Relaxed structures from a DFT study of these cases:
- the reaction pyrrole → NC4H4* + H* (by N-H scission) on bare Mo(110)
- the reaction pyrrole → C4H4N* + H* (by C-H scission) on bare Mo(110)
- pyrrole adsorbed on bare Mo(110)

They can include metastable forms and reference structures, such as a clean host or a free molecule. Learned potentials proposed many of the starting structures, and made any amorphous part.

A slab (C4H5Mo64N), relaxed in r2SCAN+rVV10 with the first 32 atoms held:
74
Lattice="10.8912 0 0 -3.6304 10.2683 0 0 0 25" pbc="T T F"
Mo 0.908 1.284 6
Mo 3.63 1.284 6
Mo 6.353 1.284 6
Mo 9.076 1.284 6
Mo 0 3.851 6
Mo 2.723 3.851 6
Mo 5.446 3.851 6
Mo 8.168 3.851 6
Mo -0.908 6.418 6
Mo 1.815 6.418 6
Mo 4.538 6.418 6
Mo 7.261 6.418 6
Mo -1.815 8.985 6
Mo 0.908 8.985 6
Mo 3.63 8.985 6
Mo 6.353 8.985 6
Mo 0 0 8.223
Mo 2.723 0 8.223
Mo 5.446 0 8.223
Mo 8.168 0 8.223
Mo -0.908 2.567 8.223
Mo 1.815 2.567 8.223
Mo 4.538 2.567 8.223
Mo 7.261 2.567 8.223
Mo -1.815 5.134 8.223
Mo 0.908 5.134 8.223
Mo 3.63 5.134 8.223
Mo 6.353 5.134 8.223
Mo -2.723 7.701 8.223
Mo 0 7.701 8.223
Mo 2.723 7.701 8.223
Mo 5.446 7.701 8.223
Mo 3.62 1.27 10.435
Mo 9.076 1.281 10.44
Mo 5.425 3.85 10.448
Mo -0.004 3.852 10.438
Mo 7.265 6.425 10.441
Mo 3.626 8.99 10.44
Mo 0.908 1.286 10.461
Mo 6.342 1.291 10.461
Mo 2.727 3.847 10.457
Mo 8.155 3.86 10.46
Mo -0.903 6.417 10.455
Mo 1.827 6.409 10.456
Mo 4.556 6.426 10.453
Mo -1.818 8.981 10.464
Mo 0.908 8.987 10.456
Mo 6.348 8.991 10.462
Mo 0.002 0.009 12.591
Mo 5.445 0 12.577
Mo 8.15 0.006 12.591
Mo 4.507 2.542 12.647
Mo 1.797 2.57 12.563
Mo 7.321 2.56 12.595
Mo 9.972 2.574 12.586
Mo -1.781 5.146 12.578
Mo 0.891 5.124 12.586
Mo -0.005 7.716 12.597
Mo 2.711 7.703 12.579
Mo 5.436 7.748 12.562
Mo 8.164 7.7 12.579
Mo -0.914 10.252 12.592
Mo 6.361 5.133 12.713
Mo 3.614 5.165 12.699
C 6.257 3.525 14.503
N 4.863 3.079 14.723
C 4.063 4.305 14.749
C 4.986 5.425 14.838
H 7.01 2.825 14.899
C 6.343 4.937 14.875
H 4.7 6.382 15.253
H 3.168 4.252 15.358
H 4.729 2.459 15.516
H 7.136 5.385 15.455

A slab (C4H5Mo64N), relaxed in r2SCAN+rVV10 with the first 32 atoms held:
74
Lattice="10.8912 0 0 -3.6304 10.2683 0 0 0 25" pbc="T T F"
Mo 0.908 1.284 6
Mo 3.63 1.284 6
Mo 6.353 1.284 6
Mo 9.076 1.284 6
Mo 0 3.851 6
Mo 2.723 3.851 6
Mo 5.446 3.851 6
Mo 8.168 3.851 6
Mo -0.908 6.418 6
Mo 1.815 6.418 6
Mo 4.538 6.418 6
Mo 7.261 6.418 6
Mo -1.815 8.985 6
Mo 0.908 8.985 6
Mo 3.63 8.985 6
Mo 6.353 8.985 6
Mo 0 0 8.223
Mo 2.723 0 8.223
Mo 5.446 0 8.223
Mo 8.168 0 8.223
Mo -0.908 2.567 8.223
Mo 1.815 2.567 8.223
Mo 4.538 2.567 8.223
Mo 7.261 2.567 8.223
Mo -1.815 5.134 8.223
Mo 0.908 5.134 8.223
Mo 3.63 5.134 8.223
Mo 6.353 5.134 8.223
Mo -2.723 7.701 8.223
Mo 0 7.701 8.223
Mo 2.723 7.701 8.223
Mo 5.446 7.701 8.223
Mo 6.337 1.259 10.421
Mo 9.078 1.281 10.449
Mo 0.003 3.849 10.448
Mo 2.728 3.848 10.444
Mo -0.89 6.441 10.42
Mo 6.358 8.981 10.444
Mo 0.888 1.297 10.472
Mo 3.623 1.288 10.466
Mo 5.451 3.847 10.462
Mo 8.165 3.853 10.453
Mo 1.821 6.414 10.455
Mo 4.552 6.408 10.455
Mo 7.266 6.413 10.464
Mo -1.822 8.99 10.466
Mo 0.909 8.984 10.46
Mo 3.636 8.98 10.455
Mo 10.874 0.011 12.587
Mo 7.247 2.531 12.589
Mo 1.8 2.58 12.587
Mo 4.506 2.564 12.594
Mo 0.942 5.129 12.565
Mo 3.642 5.125 12.594
Mo -1.783 5.161 12.588
Mo -2.732 7.73 12.594
Mo 0.008 7.713 12.566
Mo 2.73 7.695 12.587
Mo 5.457 7.696 12.594
Mo 4.554 10.237 12.565
Mo -0.904 10.264 12.601
Mo 1.807 10.259 12.566
Mo 9.907 2.622 12.749
Mo 6.305 5.167 12.718
C 8.391 2.794 14.67
C 6.979 3.248 14.65
C 9.243 3.996 14.67
C 8.346 5.179 14.65
N 6.96 4.711 14.774
H 8.661 1.934 15.273
H 6.257 2.75 15.29
H -0.747 4.027 15.272
H 8.577 6.024 15.291
H 6.461 5.064 15.584

A slab (C4H5Mo64N), relaxed in r2SCAN+rVV10 with the first 32 atoms held:
74
Lattice="10.8912 0 0 -3.6304 10.2683 0 0 0 25" pbc="T T F"
Mo 0.908 1.284 6
Mo 3.63 1.284 6
Mo 6.353 1.284 6
Mo 9.076 1.284 6
Mo 0 3.851 6
Mo 2.723 3.851 6
Mo 5.446 3.851 6
Mo 8.168 3.851 6
Mo -0.908 6.418 6
Mo 1.815 6.418 6
Mo 4.538 6.418 6
Mo 7.261 6.418 6
Mo -1.815 8.985 6
Mo 0.908 8.985 6
Mo 3.63 8.985 6
Mo 6.353 8.985 6
Mo 0 0 8.223
Mo 2.723 0 8.223
Mo 5.446 0 8.223
Mo 8.168 0 8.223
Mo -0.908 2.567 8.223
Mo 1.815 2.567 8.223
Mo 4.538 2.567 8.223
Mo 7.261 2.567 8.223
Mo -1.815 5.134 8.223
Mo 0.908 5.134 8.223
Mo 3.63 5.134 8.223
Mo 6.353 5.134 8.223
Mo -2.723 7.701 8.223
Mo 0 7.701 8.223
Mo 2.723 7.701 8.223
Mo 5.446 7.701 8.223
Mo 0.903 1.262 10.439
Mo -0.005 3.844 10.438
Mo 2.699 3.85 10.45
Mo 8.163 3.853 10.44
Mo 4.557 6.446 10.419
Mo 7.267 6.414 10.447
Mo 3.632 1.281 10.455
Mo 6.343 1.288 10.459
Mo 9.068 1.284 10.459
Mo 5.429 3.852 10.461
Mo -0.886 6.406 10.464
Mo 1.824 6.409 10.471
Mo -1.812 8.983 10.452
Mo 0.904 8.985 10.45
Mo 3.621 8.987 10.46
Mo 6.356 8.991 10.464
Mo 5.44 0.014 12.6
Mo 1.795 2.584 12.578
Mo 4.547 2.57 12.644
Mo 7.233 2.579 12.598
Mo 9.931 2.559 12.557
Mo -1.806 5.118 12.587
Mo 3.693 5.144 12.628
Mo 6.382 5.133 12.576
Mo -2.72 7.699 12.586
Mo -0.006 7.719 12.598
Mo 2.706 7.715 12.565
Mo 5.449 7.717 12.563
Mo -3.62 10.262 12.584
Mo -0.897 10.257 12.584
Mo 4.535 10.264 12.593
Mo 0.862 5.106 12.747
C 3.275 3.76 14.474
C 1.762 3.732 14.557
H 3.861 2.897 14.848
C 3.656 5.088 14.941
H 1.244 2.87 14.99
C 1.359 5.058 15.011
H 4.602 5.325 15.405
N 2.514 5.721 15.422
H 0.45 5.247 15.568
H 2.505 6.711 15.626

A slab (C4H5Mo64N), relaxed in r2SCAN+rVV10 with the first 32 atoms held:
74
Lattice="10.8912 0 0 -3.6304 10.2683 0 0 0 25" pbc="T T F"
Mo 0.908 1.284 6
Mo 3.63 1.284 6
Mo 6.353 1.284 6
Mo 9.076 1.284 6
Mo 0 3.851 6
Mo 2.723 3.851 6
Mo 5.446 3.851 6
Mo 8.168 3.851 6
Mo -0.908 6.418 6
Mo 1.815 6.418 6
Mo 4.538 6.418 6
Mo 7.261 6.418 6
Mo -1.815 8.985 6
Mo 0.908 8.985 6
Mo 3.63 8.985 6
Mo 6.353 8.985 6
Mo 0 0 8.223
Mo 2.723 0 8.223
Mo 5.446 0 8.223
Mo 8.168 0 8.223
Mo -0.908 2.567 8.223
Mo 1.815 2.567 8.223
Mo 4.538 2.567 8.223
Mo 7.261 2.567 8.223
Mo -1.815 5.134 8.223
Mo 0.908 5.134 8.223
Mo 3.63 5.134 8.223
Mo 6.353 5.134 8.223
Mo -2.723 7.701 8.223
Mo 0 7.701 8.223
Mo 2.723 7.701 8.223
Mo 5.446 7.701 8.223
Mo 0.893 1.263 10.42
Mo 3.63 1.262 10.433
Mo -0.021 3.842 10.43
Mo 8.164 3.852 10.436
Mo 4.55 6.434 10.437
Mo 0.91 8.981 10.437
Mo 6.331 1.302 10.468
Mo 9.064 1.286 10.461
Mo 2.719 3.848 10.452
Mo 5.432 3.858 10.466
Mo -0.882 6.403 10.468
Mo 1.828 6.407 10.468
Mo 7.27 6.415 10.461
Mo -1.808 8.975 10.461
Mo 3.625 8.992 10.461
Mo 6.354 8.986 10.461
Mo 0.003 0.005 12.564
Mo 5.437 0.034 12.591
Mo 1.812 2.565 12.56
Mo 7.271 2.596 12.589
Mo 9.941 2.583 12.564
Mo -1.78 5.137 12.59
Mo 6.403 5.144 12.563
Mo 3.689 5.206 12.649
Mo -2.724 7.703 12.595
Mo 0.024 7.722 12.591
Mo 2.714 7.75 12.563
Mo 5.469 7.736 12.582
Mo -0.878 10.235 12.565
Mo 4.541 10.267 12.597
Mo 4.48 2.594 12.749
Mo 0.945 5.087 12.754
C 2.807 2.692 14.657
C 1.58 3.54 14.66
C 3.968 3.589 14.708
C 2 4.945 14.724
N 3.462 4.959 14.779
H 2.802 1.779 15.24
H 0.724 3.204 15.233
H 4.8 3.394 15.38
H 1.527 5.64 15.413
H 3.888 5.567 15.466

A slab (C4H5Mo64N), relaxed in r2SCAN+rVV10 with the first 32 atoms held:
74
Lattice="10.8912 0 0 -3.6304 10.2683 0 0 0 25" pbc="T T F"
Mo 0.908 1.284 6
Mo 3.63 1.284 6
Mo 6.353 1.284 6
Mo 9.076 1.284 6
Mo 0 3.851 6
Mo 2.723 3.851 6
Mo 5.446 3.851 6
Mo 8.168 3.851 6
Mo -0.908 6.418 6
Mo 1.815 6.418 6
Mo 4.538 6.418 6
Mo 7.261 6.418 6
Mo -1.815 8.985 6
Mo 0.908 8.985 6
Mo 3.63 8.985 6
Mo 6.353 8.985 6
Mo 0 0 8.223
Mo 2.723 0 8.223
Mo 5.446 0 8.223
Mo 8.168 0 8.223
Mo -0.908 2.567 8.223
Mo 1.815 2.567 8.223
Mo 4.538 2.567 8.223
Mo 7.261 2.567 8.223
Mo -1.815 5.134 8.223
Mo 0.908 5.134 8.223
Mo 3.63 5.134 8.223
Mo 6.353 5.134 8.223
Mo -2.723 7.701 8.223
Mo 0 7.701 8.223
Mo 2.723 7.701 8.223
Mo 5.446 7.701 8.223
Mo 0.912 1.283 10.448
Mo 5.441 3.835 10.434
Mo 2.724 3.853 10.446
Mo -0.897 6.421 10.442
Mo 1.815 6.418 10.447
Mo 4.546 6.412 10.448
Mo 3.629 1.28 10.459
Mo 6.362 1.275 10.454
Mo 9.074 1.283 10.456
Mo -0.007 3.86 10.456
Mo 8.153 3.856 10.463
Mo 7.275 6.412 10.457
Mo -1.821 8.982 10.462
Mo 0.909 8.986 10.464
Mo 3.63 8.986 10.451
Mo 6.349 8.987 10.451
Mo 2.722 0 12.597
Mo 5.457 0.002 12.596
Mo -0.862 2.531 12.562
Mo 1.818 2.562 12.598
Mo 4.515 2.558 12.56
Mo 7.285 2.581 12.628
Mo 0.921 5.129 12.576
Mo 3.623 5.138 12.577
Mo 6.323 5.151 12.638
Mo -2.714 7.715 12.565
Mo 0.015 7.701 12.585
Mo 2.725 7.704 12.589
Mo 5.42 7.732 12.578
Mo -3.622 10.267 12.602
Mo 4.545 10.265 12.6
Mo -1.783 5.132 12.7
C 7.477 4.229 14.537
H 7.285 3.16 14.785
C 8.771 4.815 14.95
C 6.454 5.231 14.88
H -1.242 4.247 15.225
H 5.524 4.949 15.359
C 8.491 6.092 15.46
N 7.17 6.298 15.504
H 6.762 7.215 15.629
H -1.704 6.83 15.83

A slab (C4H5Mo64N), relaxed in r2SCAN+rVV10 with the first 32 atoms held:
74
Lattice="10.8912 0 0 -3.6304 10.2683 0 0 0 25" pbc="T T F"
Mo 0.908 1.284 6
Mo 3.63 1.284 6
Mo 6.353 1.284 6
Mo 9.076 1.284 6
Mo 0 3.851 6
Mo 2.723 3.851 6
Mo 5.446 3.851 6
Mo 8.168 3.851 6
Mo -0.908 6.418 6
Mo 1.815 6.418 6
Mo 4.538 6.418 6
Mo 7.261 6.418 6
Mo -1.815 8.985 6
Mo 0.908 8.985 6
Mo 3.63 8.985 6
Mo 6.353 8.985 6
Mo 0 0 8.223
Mo 2.723 0 8.223
Mo 5.446 0 8.223
Mo 8.168 0 8.223
Mo -0.908 2.567 8.223
Mo 1.815 2.567 8.223
Mo 4.538 2.567 8.223
Mo 7.261 2.567 8.223
Mo -1.815 5.134 8.223
Mo 0.908 5.134 8.223
Mo 3.63 5.134 8.223
Mo 6.353 5.134 8.223
Mo -2.723 7.701 8.223
Mo 0 7.701 8.223
Mo 2.723 7.701 8.223
Mo 5.446 7.701 8.223
Mo 0.888 1.269 10.429
Mo 6.354 1.284 10.446
Mo 2.715 3.872 10.45
Mo -0.901 6.411 10.448
Mo 1.825 6.427 10.44
Mo 4.553 6.426 10.439
Mo -1.81 8.983 10.45
Mo 0.904 8.987 10.442
Mo 3.627 1.293 10.451
Mo 9.065 1.29 10.461
Mo 0.01 3.85 10.484
Mo 8.165 3.847 10.458
Mo 5.444 3.854 10.458
Mo 7.257 6.417 10.451
Mo 3.631 8.989 10.463
Mo 6.348 8.98 10.464
Mo 5.425 0.011 12.583
Mo 8.17 0.023 12.595
Mo 1.784 2.46 12.647
Mo -0.899 2.594 12.639
Mo 4.564 2.553 12.606
Mo 7.256 2.573 12.595
Mo 3.574 5.106 12.641
Mo 6.328 5.138 12.589
Mo 9.038 5.15 12.581
Mo 0.004 7.698 12.588
Mo 2.718 7.733 12.572
Mo 5.424 7.674 12.584
Mo 8.166 7.692 12.592
Mo -0.902 10.246 12.591
Mo 7.24 10.233 12.557
Mo 0.847 5.226 12.71
C 3.118 3.355 14.512
C 0.803 3.123 14.611
C 2.554 4.746 14.617
N 1.093 4.567 14.745
C 2.045 2.393 14.796
H 4.104 3.151 14.947
H -0.125 2.809 15.096
H 2.179 1.509 15.405
H 2.947 5.426 15.372
H 0.676 5.029 15.545

A slab (C4H5Mo64N), relaxed in r2SCAN+rVV10 with the first 32 atoms held:
74
Lattice="10.8912 0 0 -3.6304 10.2683 0 0 0 25" pbc="T T F"
Mo 0.908 1.284 6
Mo 3.63 1.284 6
Mo 6.353 1.284 6
Mo 9.076 1.284 6
Mo 0 3.851 6
Mo 2.723 3.851 6
Mo 5.446 3.851 6
Mo 8.168 3.851 6
Mo -0.908 6.418 6
Mo 1.815 6.418 6
Mo 4.538 6.418 6
Mo 7.261 6.418 6
Mo -1.815 8.985 6
Mo 0.908 8.985 6
Mo 3.63 8.985 6
Mo 6.353 8.985 6
Mo 0 0 8.223
Mo 2.723 0 8.223
Mo 5.446 0 8.223
Mo 8.168 0 8.223
Mo -0.908 2.567 8.223
Mo 1.815 2.567 8.223
Mo 4.538 2.567 8.223
Mo 7.261 2.567 8.223
Mo -1.815 5.134 8.223
Mo 0.908 5.134 8.223
Mo 3.63 5.134 8.223
Mo 6.353 5.134 8.223
Mo -2.723 7.701 8.223
Mo 0 7.701 8.223
Mo 2.723 7.701 8.223
Mo 5.446 7.701 8.223
Mo 3.62 1.276 10.43
Mo 9.075 1.281 10.441
Mo 5.433 3.847 10.442
Mo -0.004 3.853 10.44
Mo 7.267 6.43 10.436
Mo 3.628 8.984 10.444
Mo 0.904 1.29 10.458
Mo 6.334 1.296 10.46
Mo 2.732 3.838 10.458
Mo 8.157 3.86 10.464
Mo -0.914 6.417 10.453
Mo 1.827 6.41 10.457
Mo 4.553 6.414 10.453
Mo -1.819 8.985 10.464
Mo 0.906 8.985 10.46
Mo 6.349 8.986 10.457
Mo 2.686 0.012 12.576
Mo 10.883 0.011 12.59
Mo 7.319 2.538 12.583
Mo 1.789 2.576 12.566
Mo 9.974 2.577 12.586
Mo 0.904 5.13 12.576
Mo -1.798 5.155 12.573
Mo -2.72 7.708 12.586
Mo -0.016 7.722 12.616
Mo 2.737 7.691 12.595
Mo 5.439 7.734 12.563
Mo 1.79 10.262 12.591
Mo 4.54 10.254 12.583
Mo 4.519 2.55 12.71
Mo 6.348 5.129 12.696
Mo 3.623 5.158 12.658
H 1.455 8.594 13.712
C 6.188 3.37 14.559
N 4.889 2.854 14.736
H 7.026 2.687 14.805
C 4.056 3.975 14.798
C 4.841 5.189 14.85
C 6.237 4.788 14.865
H 3.071 3.868 15.23
H 4.484 6.108 15.293
H 7.012 5.275 15.439

A slab (C4H5Mo64N), relaxed in r2SCAN+rVV10 with the first 32 atoms held:
74
Lattice="10.8912 0 0 -3.6304 10.2683 0 0 0 25" pbc="T T F"
Mo 0.908 1.284 6
Mo 3.63 1.284 6
Mo 6.353 1.284 6
Mo 9.076 1.284 6
Mo 0 3.851 6
Mo 2.723 3.851 6
Mo 5.446 3.851 6
Mo 8.168 3.851 6
Mo -0.908 6.418 6
Mo 1.815 6.418 6
Mo 4.538 6.418 6
Mo 7.261 6.418 6
Mo -1.815 8.985 6
Mo 0.908 8.985 6
Mo 3.63 8.985 6
Mo 6.353 8.985 6
Mo 0 0 8.223
Mo 2.723 0 8.223
Mo 5.446 0 8.223
Mo 8.168 0 8.223
Mo -0.908 2.567 8.223
Mo 1.815 2.567 8.223
Mo 4.538 2.567 8.223
Mo 7.261 2.567 8.223
Mo -1.815 5.134 8.223
Mo 0.908 5.134 8.223
Mo 3.63 5.134 8.223
Mo 6.353 5.134 8.223
Mo -2.723 7.701 8.223
Mo 0 7.701 8.223
Mo 2.723 7.701 8.223
Mo 5.446 7.701 8.223
Mo 3.616 1.263 10.425
Mo 9.074 1.278 10.442
Mo -0.004 3.851 10.446
Mo 4.545 6.429 10.448
Mo 7.264 6.437 10.428
Mo 3.625 8.987 10.443
Mo 0.908 1.286 10.458
Mo 6.349 1.288 10.464
Mo 2.732 3.848 10.455
Mo 5.441 3.842 10.456
Mo 8.157 3.862 10.465
Mo -0.906 6.418 10.458
Mo 1.834 6.405 10.457
Mo -1.819 8.982 10.462
Mo 0.91 8.983 10.456
Mo 6.347 8.991 10.456
Mo 0.004 0.019 12.59
Mo 1.837 2.548 12.554
Mo 4.525 2.559 12.621
Mo 9.976 2.569 12.62
Mo 0.915 5.101 12.607
Mo 6.327 5.142 12.631
Mo -1.815 5.16 12.581
Mo -2.725 7.707 12.57
Mo -0.015 7.722 12.59
Mo 2.714 7.682 12.581
Mo 5.433 7.746 12.567
Mo -0.903 10.247 12.589
Mo 1.82 10.265 12.574
Mo 4.535 10.265 12.599
Mo 7.339 2.521 12.697
Mo 3.611 5.157 12.735
H -0.544 4.24 13.709
C 6.299 3.442 14.313
N 4.901 3.063 14.66
C 4.156 4.306 14.822
C 6.445 4.8 14.804
C 5.131 5.358 14.948
H 7.348 5.24 15.203
H 4.821 2.382 15.408
H 3.265 4.263 15.439
H 4.906 6.322 15.382
